Relaxed crystal structures

CsFePdF6 (Imma), relaxed in r2SCAN:
{"group": "Imma", "cell": {"a": 7.574, "b": 7.522, "c": 10.593}, "sites": [["Cs", "4e", 0, 0.25, 0.6165], ["Pd", "4a", 0, 0, 0], ["Fe", "4c", 0.25, 0.25, 0.25], ["F", "4e", 0, 0.25, 0.9027], ["F", "4e", 0, 0.25, 0.2967], ["F", "16j", 0.2157, 0.0692, 0.1249]]}

CsPd2F6 (Imma), relaxed in r2SCAN:
{"group": "Imma", "cell": {"a": 8.034, "b": 7.478, "c": 10.472}, "sites": [["Cs", "4e", 0, 0.25, 0.6177], ["Pd", "4a", 0, 0, 0], ["Pd", "4c", 0.25, 0.25, 0.25], ["F", "4e", 0, 0.25, 0.9058], ["F", "4e", 0, 0.25, 0.3142], ["F", "16j", 0.2089, 0.06, 0.123]]}

LiNiPdF6 (P42nm), relaxed in r2SCAN:
{"group": "P4_2nm", "cell": {"a": 4.628, "c": 9.409}, "sites": [["Pd", "2a", 0, 0, 0], ["Ni", "2a", 0, 0, 0.3344], ["Li", "2a", 0, 0, 0.6698], ["F", "4c", 0.3031, 0.3031, 0.9986], ["F", "4c", 0.2983, 0.2983, 0.3315], ["F", "4c", 0.3029, 0.3029, 0.6733]]}

FePdF6 (P2/c), relaxed in r2SCAN:
{"group": "P2/c", "cell": {"a": 5.395, "b": 5.106, "c": 7.364, "beta": 96.91}, "sites": [["Pd", "2a", 0, 0, 0], ["Fe", "2b", 0.5, 0.5, 0], ["F", "2e", 0, 0.8487, 0.25], ["F", "2f", 0.5, 0.6194, 0.25], ["F", "4g", 0.6807, 0.8201, 0.9353], ["F", "4g", 0.8044, 0.3325, 0.0719]]}

CsCuPdF6 (C2/c), relaxed in r2SCAN:
{"group": "I2/a", "cell": {"a": 7.088, "b": 10.596, "c": 7.79, "beta": 91.15}, "sites": [["Cs", "4e", 0.25, 0.6392, 0], ["Cu", "4a", 0, 0, 0], ["Pd", "4d", 0.25, 0.25, 0.25], ["F", "4e", 0.25, 0.9393, 0], ["F", "4e", 0.25, 0.3275, 0], ["F", "8f", 0.055, 0.1156, 0.1872], ["F", "8f", 0.0388, 0.1428, 0.8043]]}

RbPdF4 (C2/c), relaxed in r2SCAN:
{"group": "I2/a", "cell": {"a": 12.686, "b": 5.616, "c": 5.38, "beta": 91.87}, "sites": [["Rb", "4e", 0.25, 0.5141, 0], ["Pd", "4a", 0, 0, 0], ["F", "8f", 0.9619, 0.3283, 0.1847], ["F", "8f", 0.1482, 0.0695, -0.0253]]}
